Relaxed structures: Fm-3m YH2(110) on I41/amd HfSiO4(101)

3 cells of YH2(110) on 2 of HfSiO4(101), with [1-1-2] along [010]; the film is strained by +3.1% and −1.4% in the plane and −0.4% along its normal. The learned potential PET-MAD placed the film on the substrate, for up to three pairs of terminations. DFT then relaxed up to 6 Å on each side of the interface, with the rest of the substrate held and the rest of the film rigid, and the same atoms of each slab alone.

The strained slab of Fm-3m YH2(110) alone (42 H and 21 Y atoms), relaxed in r2SCAN+rVV10:
63
Lattice="-3.8999 5.2712 0 -7.1246 -5.2712 0 0 0 25.6" pbc="T T F"
H -6.496 -3.979 7.238
H -6.521 -1.457 7.238
H -2.846 -1.457 7.238
H -6.721 1.292 7.238
H -3.046 1.292 7.239
H -3.071 3.814 7.238
Y -8.346 -2.717 7.513
Y -4.672 -2.718 7.513
Y -4.897 2.554 7.512
H -8.43 -1.363 9.15
H -4.755 -1.363 9.15
Y -10.298 -0.082 9.12
Y -6.623 -0.082 9.12
Y -2.948 -0.082 9.12
H -4.981 3.908 9.149
H -8.491 1.2 9.15
H -4.816 1.2 9.15
H -1.141 1.2 9.15
H -6.48 -4.049 10.982
Y -8.35 -2.717 10.983
Y -4.675 -2.717 10.983
H -6.544 -1.385 10.982
H -2.869 -1.385 10.982
H -6.705 1.222 10.982
H -3.03 1.222 10.982
Y -4.9 2.554 10.983
H -3.095 3.886 10.982
H -8.425 -1.4 12.802
H -4.75 -1.4 12.802
Y -10.3 -0.082 12.802
Y -6.625 -0.082 12.802
Y -2.95 -0.082 12.802
H -8.501 1.236 12.802
H -4.826 1.236 12.802
H -1.151 1.236 12.802
H -4.975 3.872 12.802
H -6.478 -4.052 14.627
Y -8.349 -2.718 14.614
Y -4.674 -2.718 14.614
H -6.549 -1.381 14.623
H -2.874 -1.381 14.623
H -6.703 1.219 14.627
H -3.028 1.219 14.627
Y -4.899 2.553 14.614
H -3.099 3.89 14.623
H -8.432 -1.374 16.448
H -4.757 -1.374 16.448
H -8.492 1.212 16.445
H -4.817 1.212 16.445
H -1.142 1.212 16.445
H -4.982 3.897 16.448
Y -10.297 -0.082 16.505
Y -6.622 -0.082 16.505
Y -2.948 -0.082 16.505
Y -8.34 -2.719 18.087
Y -4.665 -2.719 18.087
Y -4.89 2.552 18.087
H -6.489 -3.958 18.405
H -6.521 -1.474 18.405
H -2.846 -1.474 18.405
H -6.714 1.314 18.405
H -3.039 1.314 18.405
H -3.071 3.797 18.405
